Relaxed point defects in Na6Mg3Ge4Se12 (P2)

Each is one defect in a periodic cell, named by the atoms that it adds and removes. Nearby atoms may have rearranged, and its site needn't be the most stable one. Unless it was free, the lattice is the bulk crystal's, which may come from another functional.

Se in place of one Ge atom (Ge11Mg9Na18Se37, charge -3, atomic moments summing to 0.6 μB), relaxed in r2SCAN:
75
Lattice="0 -11.7699 0 -9.0288 0 7.5743 -11.3115 0 -7.6012" pbc="T T T"
Se -9.832 -2.112 -6.188
Se -10.013 -9.914 -6.012
Se -10.135 -5.779 -5.809
Se -12.419 -0.812 -5.488
Na -12.337 -9.987 -4.103
Na -9.118 -8.019 -4.053
Na -9.297 -0.155 -4.071
Na -9.029 -3.728 -3.951
Na -12.415 -5.838 -3.874
Na -16.064 -0.121 -3.608
Se -8.071 -9.911 -1.906
Se -17.897 -7.871 -1.921
Se -11.171 -7.912 -1.902
Se -4.455 -7.804 -1.855
Se -14.625 -5.748 -1.885
Se -7.904 -5.75 -1.9
Se -18.07 -3.896 -1.913
Se -4.554 -11.679 -1.817
Se -14.658 -9.877 -1.844
Se -11.331 -3.911 -1.782
Se -4.592 -3.858 -1.787
Se -11.197 -11.739 -1.695
Se -14.614 -2.046 -1.692
Se -7.983 -2.047 -1.732
Se -17.979 -11.729 -1.571
Ge -16.908 -5.839 -1.276
Ge -10.15 -5.894 -1.223
Ge -3.376 -5.787 -1.178
Ge -13.494 -0.019 -1.161
Ge -6.83 -0.03 -1.238
Mg -3.277 -9.682 -0.244
Na -6.826 -7.855 -0.069
Mg -6.788 -3.951 -0.08
Mg -16.821 -1.86 -0.121
Mg -16.944 -9.854 -0.008
Mg -10.153 -9.862 0.009
Na -20.275 -7.88 -0.047
Na -13.491 -7.856 -0.013
Mg -13.508 -3.966 -0.02
Mg -20.3 -3.801 -0.034
Mg -10.163 -1.976 -0.027
Ge -20.099 -0.084 -0.007
Mg -3.349 -1.788 0.117
Ge -16.895 -5.837 1.105
Ge -6.861 -0.062 1.144
Ge -10.168 -5.894 1.159
Ge -3.376 -5.815 1.199
Ge -13.482 -0.038 1.217
Se -5.732 -2.099 1.604
Se -15.646 -3.921 1.704
Se -8.965 -3.926 1.699
Se -12.344 -2.07 1.668
Se -9.161 -0.059 1.683
Se -15.76 -11.725 1.763
Se -3.137 -11.362 1.781
Se -9.136 -7.903 1.835
Se -2.381 -7.862 1.786
Se -15.827 -7.838 1.767
Se -5.673 -5.771 1.771
Se -12.407 -5.737 1.81
Se -2.232 -3.843 1.815
Se -12.252 -9.911 1.894
Se -5.948 -9.837 1.925
Na -4.474 -8.003 3.729
Na -14.641 -5.803 3.749
Na -4.497 -3.754 3.743
Na -14.696 -9.756 3.752
Na -7.866 -5.865 3.765
Na -11.16 -3.646 3.939
Na -11.12 -8.037 4.04
Na -8.006 -10.037 4.064
Na -11.102 -0.134 4.056
Se -10.135 -5.741 5.747
Se -10.162 -9.965 5.987
Se -10.233 -1.961 6.183

One interstitial Na atom (Ge24Mg18Na37Se72, charge +1), relaxed in r2SCAN:
151
Lattice="2.2827 0 15.1755 9.0288 -11.7699 -7.5743 9.0288 11.7699 -7.5743" pbc="T T T"
Ge 18.055 -0.052 -13.962
Na 13.543 -3.767 -11.362
Na 13.543 -0.156 -11.362
Na 13.544 3.86 -11.362
Se 11.406 -7.887 -9.392
Se 14.579 1.839 -9.396
Se 11.4 3.874 -9.399
Se 11.227 -3.887 -9.323
Se 11.346 0.037 -9.282
Se 18.114 0.015 -9.265
Se 11.226 7.885 -9.326
Se 14.637 -2.054 -9.202
Ge 12.422 -5.852 -8.751
Ge 12.416 5.914 -8.762
Ge 15.809 -0.053 -8.736
Na 9.033 -7.863 -7.574
Mg 12.395 -1.947 -7.601
Mg 12.393 1.954 -7.56
Na 15.808 3.918 -7.569
Mg 9.04 7.822 -7.573
Ge 12.398 -5.895 -6.379
Ge 9.026 -0.048 -6.398
Ge 15.83 -0.009 -6.372
Ge 12.415 5.918 -6.394
Se 10.216 -2.045 -5.924
Se 10.196 9.715 -5.913
Se 13.6 -3.908 -5.844
Se 16.949 -2.039 -5.832
Se 13.534 0.001 -5.769
Se 13.427 3.875 -5.758
Se 10.245 -9.925 -5.719
Se 10.141 -5.769 -5.735
Se 10.244 1.854 -5.731
Se 17.049 1.878 -5.708
Se 10.152 6.014 -5.74
Na 7.903 -9.794 -3.779
Na 11.294 -7.922 -3.773
Na 7.891 -5.817 -3.779
Na 4.515 -3.77 -3.788
Na 11.182 -3.793 -3.786
Na 14.688 -2.065 -3.777
Na 4.515 -0.159 -3.788
Na 11.201 -0.113 -3.762
Na 18.169 -0.112 -3.786
Na 7.895 1.981 -3.776
Na 14.685 2.058 -3.774
Na 4.515 3.851 -3.788
Na 11.274 3.892 -3.793
Na 7.906 5.96 -3.781
Na 11.296 8.005 -3.779
Se 9.153 -7.895 -1.814
Se 5.651 -5.755 -1.83
Se 12.431 -5.731 -1.833
Se 15.838 0.001 -1.779
Se 5.557 1.842 -1.836
Se 12.322 1.878 -1.839
Se 9.141 3.887 -1.81
Se 15.944 3.875 -1.793
Se 5.657 6.01 -1.823
Se 12.428 6.018 -1.821
Se 8.969 -3.887 -1.736
Se 15.771 -3.908 -1.706
Se 5.602 -2.059 -1.651
Se 12.424 -2.039 -1.717
Se 2.304 0.023 -1.728
Se 9.083 0.026 -1.693
Se 8.98 7.898 -1.721
Ge 10.167 -5.857 -1.175
Ge 6.772 -0.058 -1.168
Ge 13.541 -0.009 -1.176
Ge 10.167 5.917 -1.166
Mg 10.186 -9.825 0.007
Mg 13.55 -3.967 0.032
Mg 6.767 -3.95 0.015
Mg 3.388 -1.95 0.006
Mg 10.141 -1.962 0.006
Mg 3.385 1.917 -0.001
Mg 10.156 1.945 0.019
Mg 16.979 1.955 0.012
Na 6.779 3.906 0.016
Na 13.562 3.918 0.02
Mg 6.793 7.804 -0.007
Mg 13.576 7.82 0.011
Mg 10.202 9.808 0.019
Mg 16.975 -1.945 0.052
Ge 10.175 -5.853 1.192
Ge 6.771 -0.052 1.194
Ge 13.562 -0.053 1.188
Ge 10.176 5.914 1.201
Se 11.363 -3.873 1.747
Se 7.946 -2.053 1.667
Se 14.734 -2.055 1.653
Se 4.464 0.025 1.73
Se 11.257 0.014 1.717
Se 18.025 0.037 1.734
Se 11.202 -7.883 1.834
Se 7.914 -5.753 1.847
Se 14.685 -5.762 1.849
Se 4.577 -3.888 1.76
Se 14.791 1.839 1.848
Se 4.406 3.856 1.835
Se 11.188 3.874 1.839
Se 11.375 7.883 1.762
Se 7.999 1.844 1.861
Se 7.913 6.04 1.858
Se 14.691 6.014 1.855
Na 12.446 -9.788 3.802
Na 9.071 -7.879 3.819
Na 5.656 -5.807 3.8
Na 12.435 -5.809 3.807
Na 9.045 -3.765 3.805
Na 2.263 -0.16 3.798
Na 9.05 -0.16 3.802
Na 5.656 1.954 3.8
Na 12.438 1.977 3.804
Na 9.048 3.849 3.799
Na 5.659 5.85 3.797
Na 12.451 5.952 3.805
Na 9.164 7.981 3.813
Se 3.313 1.844 5.74
Se 10.097 1.845 5.746
Se 10.098 -9.916 5.758
Se 10.191 -5.755 5.765
Se 6.736 -3.888 5.84
Se 6.908 3.858 5.763
Se 10.201 6.003 5.76
Se 3.368 -2.053 5.932
Se 10.147 -2.055 5.939
Se 6.85 0.026 5.87
Se 10.126 9.726 5.95
Ge 7.928 -5.852 6.418
Ge 4.543 -0.051 6.405
Ge 11.315 -0.052 6.415
Ge 7.944 5.877 6.404
Mg 11.302 -3.948 7.6
Mg 7.925 -1.95 7.594
Mg 7.929 1.917 7.6
Na 4.535 3.904 7.583
Na 11.309 3.907 7.599
Ge 7.926 -5.857 8.787
Ge 4.542 -0.059 8.768
Ge 7.919 5.917 8.776
Se 5.713 -2.059 9.251
Se 2.231 0.025 9.293
Se 9.009 0.022 9.327
Se 9.114 7.882 9.349
Se 8.943 -7.897 9.423
Se 9.115 -3.885 9.351
Se 5.756 1.842 9.437
Se 8.936 3.882 9.416
Ge 2.287 -0.048 13.999

Na in place of one Mg atom (Ge24Mg17Na37Se72, charge -1), relaxed in r2SCAN:
150
Lattice="2.2827 0 15.1755 9.0288 -11.7699 -7.5743 9.0288 11.7699 -7.5743" pbc="T T T"
Ge 18.035 -0.039 -13.96
Na 13.547 -3.762 -11.36
Na 13.544 -0.154 -11.363
Na 16.879 1.972 -11.339
Se 14.585 1.858 -9.407
Se 11.405 3.869 -9.396
Se 11.241 -3.805 -9.3
Se 11.337 0.049 -9.291
Se 18.12 0.042 -9.261
Se 11.231 7.88 -9.326
Se 14.648 -2.03 -9.234
Ge 12.4 -5.81 -8.758
Ge 12.414 5.912 -8.756
Ge 15.814 -0.036 -8.734
Na 9.063 -7.882 -7.566
Mg 9.039 -3.941 -7.576
Mg 12.419 -1.944 -7.57
Mg 12.419 1.949 -7.57
Na 9.028 3.921 -7.574
Mg 9.03 7.839 -7.577
Ge 12.442 -5.808 -6.377
Ge 9.025 -0.038 -6.4
Ge 15.809 -0.038 -6.371
Ge 12.423 5.911 -6.387
Se 10.191 -2.032 -5.905
Se 16.982 -2.044 -5.899
Se 10.201 9.726 -5.924
Se 13.6 -3.803 -5.836
Se 13.5 0.047 -5.847
Se 10.162 -5.729 -5.748
Se 10.251 1.857 -5.729
Se 17.032 1.858 -5.705
Se 13.433 3.869 -5.746
Se 10.158 6.014 -5.735
Se 10.101 -9.923 -5.582
Na 11.304 -7.877 -3.794
Na 7.909 -5.808 -3.791
Na 14.685 -5.737 -3.765
Na 4.506 -3.753 -3.777
Na 11.291 -3.762 -3.779
Na 11.294 -0.155 -3.776
Na 18.082 -0.158 -3.764
Na 4.53 -0.148 -3.788
Na 7.958 1.971 -3.799
Na 14.68 1.985 -3.766
Na 4.5 3.886 -3.77
Na 11.293 3.878 -3.77
Na 7.901 5.962 -3.775
Na 11.303 8.015 -3.789
Se 5.706 1.85 -1.98
Se 9.155 -7.886 -1.813
Se 5.652 -5.754 -1.831
Se 12.432 -5.737 -1.808
Se 2.24 -0.119 -1.848
Se 12.336 1.861 -1.83
Se 9.149 3.897 -1.809
Se 15.925 3.895 -1.803
Se 5.65 6.041 -1.817
Se 12.441 6.031 -1.819
Se 8.981 -3.888 -1.748
Se 15.763 -3.883 -1.72
Se 9.128 0.012 -1.687
Se 15.858 0.041 -1.713
Se 8.993 7.899 -1.735
Se 5.61 -2.042 -1.642
Se 12.401 -2.048 -1.641
Ge 10.166 -5.85 -1.167
Ge 6.804 -0.036 -1.18
Ge 13.56 -0.036 -1.167
Ge 10.177 5.927 -1.169
Mg 10.181 -9.817 0.013
Na 6.781 -7.849 0.01
Mg 6.779 -3.93 0.012
Mg 13.561 -3.95 0.019
Mg 3.39 -1.878 0.004
Mg 10.172 -1.932 0.003
Mg 16.949 -1.933 0.033
Mg 10.155 1.936 0.021
Mg 16.967 1.935 0.015
Na 3.389 1.971 0.006
Na 6.745 3.888 0.007
Na 13.56 3.918 0.018
Mg 6.771 7.83 0.011
Mg 13.56 7.841 0.018
Mg 10.171 9.842 0.021
Ge 10.168 -5.859 1.201
Ge 6.78 -0.079 1.196
Ge 13.563 -0.035 1.198
Ge 10.174 5.934 1.2
Se 8.006 -2.068 1.646
Se 14.722 -2.047 1.676
Se 11.265 0.041 1.747
Se 17.993 0.01 1.723
Se 11.188 -7.896 1.835
Se 14.688 -5.738 1.845
Se 4.577 -3.892 1.761
Se 11.357 -3.883 1.758
Se 11.195 3.896 1.838
Se 7.913 6.02 1.847
Se 11.366 7.902 1.773
Se 7.905 -5.757 1.852
Se 4.541 -0.122 1.857
Se 7.998 1.839 1.854
Se 14.786 1.86 1.865
Se 14.678 6.03 1.856
Se 4.503 4.048 1.974
Na 9.057 -7.91 3.819
Na 5.655 -5.806 3.797
Na 12.436 -5.736 3.803
Na 9.042 -3.768 3.803
Na 2.252 -0.15 3.797
Na 9.041 -0.158 3.8
Na 5.64 1.973 3.768
Na 12.44 1.984 3.801
Na 9.035 3.859 3.791
Na 15.828 3.875 3.806
Na 12.437 5.964 3.814
Na 9.048 8.002 3.809
Se 13.588 -7.721 5.637
Se 3.312 1.862 5.742
Se 10.089 1.858 5.745
Se 10.094 -9.93 5.758
Se 10.177 -5.749 5.766
Se 6.724 -3.868 5.839
Se 6.904 3.875 5.775
Se 10.188 6.013 5.76
Se 3.354 -2.043 5.939
Se 10.14 -2.043 5.936
Se 6.839 0.044 5.873
Se 10.087 9.703 5.964
Ge 7.915 -5.837 6.412
Ge 4.531 -0.037 6.407
Ge 11.312 -0.038 6.412
Ge 7.924 5.911 6.411
Mg 7.921 -1.929 7.588
Mg 7.913 1.953 7.597
Na 4.531 3.92 7.592
Ge 7.912 -5.843 8.78
Ge 4.534 -0.036 8.771
Ge 7.926 5.918 8.779
Se 5.71 -2.042 9.243
Se 9.099 -3.871 9.347
Se 2.227 0.042 9.309
Se 9.001 0.039 9.299
Se 8.942 -7.873 9.419
Se 5.75 1.862 9.44
Se 8.936 3.882 9.425
Se 9.11 7.88 9.36
Na 3.419 1.97 11.414
Ge 2.285 -0.077 13.988
